Relaxed structures: C2/c Ta2O5(100) on Fm-3m Rb2S(111)

2 cells of Ta2O5(100) on 2 of Rb2S(111), with [001] along [10-1]; the film is strained by −1.0% and −2.3% in the plane and +1.2% along its normal. The learned potential PET-MAD placed the film on the substrate, for up to three pairs of terminations. DFT then relaxed up to 6 Å on each side of the interface, with the rest of the substrate held and the rest of the film rigid, and the same atoms of each slab alone.

The interface (60 O, 20 Rb, 10 S and 24 Ta atoms), relaxed in r2SCAN+rVV10:
114
Lattice="5.4566 0 0 0 9.4512 0 0 0 56" pbc="T T F"
Rb 2.728 1.582 7.579
Rb 0 6.307 7.579
S 0.002 3.163 8.744
S 2.73 7.889 8.744
Rb 0.002 0.004 9.902
Rb 2.73 4.73 9.902
Rb 0 3.15 12.125
Rb 2.728 7.876 12.125
S 0 0 13.239
S 2.728 4.726 13.239
Rb 2.728 1.575 14.353
Rb 0 6.301 14.353
Rb 0 0 16.58
Rb 2.728 4.726 16.58
S 2.728 1.575 17.694
S 0 6.301 17.694
Rb 0 3.15 18.808
Rb 2.728 7.876 18.808
Rb 2.728 1.575 21.036
Rb 0 6.301 21.036
S 0 3.15 22.149
S 2.728 7.876 22.149
Rb 2.724 4.725 23.319
Rb 5.453 9.435 23.307
Rb 5.436 3.108 25.544
Rb 2.708 7.838 25.595
S 5.433 9.403 26.63
S 2.707 4.672 26.671
Rb 2.703 1.604 27.88
Rb 5.429 6.208 27.912
O 1.325 6.289 30.548
O 1.349 1.481 30.596
O 4.056 1.858 30.552
O 4.078 6.713 30.59
Ta 0.129 2.737 31.406
O 1.674 3.895 31.44
O 4.413 4.266 31.352
Ta 2.856 5.413 31.371
Ta 2.878 0.673 31.522
Ta 0.144 7.5 31.508
O 1.737 8.595 31.593
O 4.463 9.028 31.663
O 5.442 2.177 33.192
O 2.738 5.964 33.168
O 2.722 1.346 33.261
O 0.013 6.821 33.251
O 3.564 8.497 34.543
O 0.835 9.107 34.549
O 3.579 3.783 34.561
O 0.852 4.369 34.56
Ta 2.404 5.292 34.939
Ta 2.393 0.553 34.978
Ta 5.127 2.863 34.96
Ta 5.121 7.594 34.975
O 4.162 1.356 35.798
O 1.428 2.065 35.801
O 4.155 6.089 35.799
O 1.438 6.797 35.791
O 5.184 3.724 36.897
O 2.461 4.43 36.892
O 5.184 8.45 36.897
O 2.461 9.156 36.892
Ta 4.214 0.489 37.747
Ta 1.497 2.916 37.738
Ta 4.214 5.215 37.747
Ta 1.497 7.642 37.738
O 0.315 1.415 38.132
O 3.05 2.018 38.137
O 0.315 6.141 38.132
O 3.05 6.743 38.137
O 1.172 3.633 39.482
O 3.864 4.523 39.488
O 1.172 8.358 39.482
O 3.864 9.248 39.488
O 1.976 1.413 40.83
O 4.709 2.02 40.837
O 1.976 6.138 40.83
O 4.709 6.745 40.837
Ta 3.528 0.516 41.228
Ta 0.812 2.941 41.221
Ta 3.528 5.242 41.228
Ta 0.812 7.666 41.221
O 2.566 3.729 42.075
O 5.302 4.436 42.072
O 2.566 8.454 42.075
O 5.302 9.161 42.072
O 3.614 1.361 43.169
O 0.892 2.067 43.165
O 3.614 6.087 43.169
O 0.892 6.793 43.165
Ta 5.379 0.565 44.014
Ta 2.648 2.868 44.019
Ta 5.379 5.29 44.014
Ta 2.648 7.594 44.019
O 4.205 3.776 44.411
O 1.476 4.382 44.419
O 4.205 8.501 44.411
O 1.476 9.108 44.419
O 5.033 1.283 45.742
O 2.305 2.149 45.746
O 5.033 6.008 45.742
O 2.305 6.875 45.746
Ta 4.905 0.68 47.531
Ta 2.178 2.752 47.534
O 0.598 3.875 47.486
O 3.326 4.285 47.486
Ta 4.905 5.406 47.531
Ta 2.178 7.478 47.534
O 0.598 8.6 47.486
O 3.326 9.011 47.486
O 0.969 1.517 48.391
O 3.7 1.919 48.39
O 0.969 6.242 48.391
O 3.7 6.645 48.39

The strained slab of C2/c Ta2O5(100) alone (60 O and 24 Ta atoms), relaxed in r2SCAN+rVV10:
84
Lattice="5.4566 0 0 0 9.4512 0 0 0 32" pbc="T T F"
O 1.324 1.491 7.101
O 4.052 1.923 7.101
O 1.324 6.216 7.101
O 4.052 6.648 7.101
Ta 2.868 0.673 7.952
Ta 0.139 2.739 7.954
O 1.709 3.862 8.025
O 4.438 4.276 8.024
Ta 2.868 5.398 7.952
Ta 0.139 7.465 7.954
O 1.709 8.588 8.025
O 4.438 9.002 8.024
O 2.736 1.282 9.737
O 0.007 2.131 9.739
O 2.736 6.007 9.737
O 0.007 6.856 9.739
O 3.576 3.767 11.072
O 0.846 4.37 11.078
O 3.576 8.492 11.072
O 0.846 9.096 11.078
Ta 2.407 0.555 11.465
Ta 5.132 2.853 11.469
Ta 2.407 5.28 11.465
Ta 5.132 7.579 11.469
O 4.161 1.352 12.319
O 1.436 2.06 12.316
O 4.161 6.078 12.319
O 1.436 6.786 12.316
O 5.192 3.716 13.413
O 2.47 4.422 13.409
O 5.192 8.441 13.413
O 2.47 9.147 13.409
Ta 4.223 0.481 14.264
Ta 1.506 2.908 14.255
Ta 4.223 5.207 14.264
Ta 1.506 7.633 14.255
O 0.323 1.407 14.648
O 0.323 6.132 14.648
O 3.058 2.009 14.654
O 3.058 6.735 14.654
O 1.18 3.624 15.999
O 3.873 4.514 16.005
O 1.18 8.35 15.999
O 3.873 9.24 16.005
O 1.984 1.404 17.347
O 1.984 6.13 17.347
O 4.718 2.011 17.354
O 4.718 6.737 17.354
Ta 3.537 0.508 17.745
Ta 0.821 2.932 17.737
Ta 3.537 5.234 17.745
Ta 0.821 7.658 17.737
O 2.575 3.72 18.592
O 5.311 4.427 18.589
O 2.575 8.446 18.592
O 5.311 9.153 18.589
O 3.623 1.353 19.686
O 0.9 2.059 19.681
O 3.623 6.078 19.686
O 0.9 6.785 19.681
Ta 5.388 0.556 20.531
Ta 2.656 2.86 20.535
Ta 5.388 5.282 20.531
Ta 2.656 7.585 20.535
O 4.213 3.767 20.928
O 1.485 4.374 20.936
O 4.213 8.493 20.928
O 1.485 9.099 20.936
O 5.041 1.274 22.259
O 2.314 2.141 22.263
O 5.041 6 22.259
O 2.314 6.867 22.263
Ta 4.914 0.672 24.048
O 0.606 3.866 24.003
O 3.334 4.277 24.003
Ta 4.914 5.398 24.048
O 0.606 8.592 24.003
O 3.334 9.003 24.003
Ta 2.186 2.744 24.051
Ta 2.186 7.469 24.051
O 0.978 1.508 24.907
O 3.709 1.911 24.906
O 0.978 6.234 24.907
O 3.709 6.637 24.906
